Relaxed structures: Nb(110) on Ta-ended Ta2N(0001) (ε-Fe2N structure)

The metal film is strained to fit the substrate, and the learned potential PET-MAD placed it. DFT then relaxed the substrate's upper half and the film's two nearest planes, with the rest of the film rigid.

The substrate's slab alone (24 N and 48 Ta atoms), relaxed in r2SCAN+rVV10:
72
Lattice="5.2789 0 0 0 18.2868 0 0 0 28.9111" pbc="T T F"
N 2.64 1.524 5.5
N 0.001 3.048 5.5
N 0 6.095 5.5
N 2.64 7.62 5.5
N 2.64 10.667 5.5
N 0.001 12.191 5.5
N 0 15.239 5.5
N 2.64 16.763 5.5
Ta 3.474 0 6.427
Ta 0.903 1.564 6.427
Ta 3.543 3.007 6.427
Ta 0.834 4.572 6.427
Ta 3.543 6.136 6.427
Ta 0.903 7.578 6.427
Ta 3.474 9.143 6.427
Ta 0.903 10.707 6.427
Ta 3.543 12.15 6.427
Ta 0.834 13.715 6.427
Ta 3.543 15.279 6.427
Ta 0.903 16.722 6.427
N 0 0 7.675
N 2.64 4.571 7.675
N 0 9.143 7.675
N 2.64 13.715 7.675
Ta 1.759 0 8.859
Ta 4.399 1.523 8.859
Ta 1.76 3.049 8.859
Ta 4.398 4.572 8.859
Ta 1.76 6.095 8.859
Ta 4.399 7.62 8.859
Ta 1.759 9.143 8.859
Ta 4.4 10.667 8.859
Ta 1.76 12.192 8.859
Ta 4.398 13.715 8.859
Ta 1.76 15.238 8.859
Ta 4.399 16.764 8.859
N 2.639 1.524 10.122
N 0 3.048 10.122
N 0 6.095 10.122
N 2.639 7.62 10.122
N 2.639 10.667 10.122
N 0 12.191 10.122
N 0 15.239 10.122
N 2.639 16.763 10.122
Ta 3.531 0 11.359
Ta 0.873 1.513 11.36
Ta 3.512 3.058 11.36
Ta 0.891 4.571 11.359
Ta 3.513 6.085 11.36
Ta 0.873 7.63 11.36
Ta 3.531 9.143 11.359
Ta 0.873 10.656 11.36
Ta 3.513 12.202 11.36
Ta 0.891 13.715 11.359
Ta 3.513 15.228 11.36
Ta 0.873 16.773 11.36
N 5.278 0 12.605
N 2.638 4.572 12.605
N 5.278 9.143 12.605
N 2.638 13.715 12.605
Ta 1.844 0 13.723
Ta 4.356 1.597 13.725
Ta 1.717 2.975 13.726
Ta 4.483 4.572 13.723
Ta 1.717 6.168 13.725
Ta 4.356 7.547 13.726
Ta 1.844 9.143 13.723
Ta 4.356 10.74 13.725
Ta 1.717 12.119 13.726
Ta 4.483 13.715 13.723
Ta 1.717 15.312 13.725
Ta 4.356 16.69 13.726

The strained film alone (52 Nb atoms), relaxed in r2SCAN+rVV10:
52
Lattice="5.2789 0 0 0 18.2868 0 0 0 28.9111" pbc="T T F"
Nb 0.971 1.382 15.767
Nb 3.407 2.788 15.767
Nb 0.565 4.195 15.767
Nb 3.001 5.602 15.767
Nb 0.159 7.008 15.767
Nb 2.595 8.415 15.767
Nb 5.032 9.822 15.767
Nb 2.189 11.228 15.767
Nb 4.626 12.635 15.767
Nb 1.783 14.042 15.767
Nb 4.22 15.448 15.767
Nb 1.377 16.855 15.767
Nb 3.813 18.262 15.767
Nb 2.391 0.679 18.071
Nb 4.827 2.086 18.071
Nb 1.985 3.493 18.071
Nb 4.421 4.899 18.071
Nb 1.579 6.306 18.071
Nb 4.015 7.713 18.071
Nb 1.173 9.119 18.071
Nb 3.609 10.526 18.071
Nb 0.767 11.933 18.071
Nb 3.203 13.339 18.071
Nb 0.36 14.746 18.071
Nb 2.797 16.153 18.071
Nb 5.233 17.559 18.071
Nb 0.969 1.383 20.449
Nb 3.405 2.79 20.449
Nb 0.563 4.197 20.449
Nb 2.999 5.603 20.449
Nb 0.157 7.01 20.449
Nb 2.593 8.417 20.449
Nb 5.03 9.823 20.449
Nb 2.187 11.23 20.449
Nb 4.624 12.637 20.449
Nb 1.781 14.043 20.449
Nb 4.218 15.45 20.449
Nb 1.375 16.857 20.449
Nb 3.812 18.264 20.449
Nb 2.39 0.68 22.779
Nb 4.827 2.087 22.779
Nb 1.984 3.493 22.779
Nb 4.421 4.9 22.779
Nb 1.578 6.307 22.779
Nb 4.015 7.713 22.779
Nb 1.172 9.12 22.779
Nb 3.608 10.527 22.779
Nb 0.766 11.933 22.779
Nb 3.202 13.34 22.779
Nb 0.36 14.747 22.779
Nb 2.796 16.154 22.779
Nb 5.233 17.56 22.779
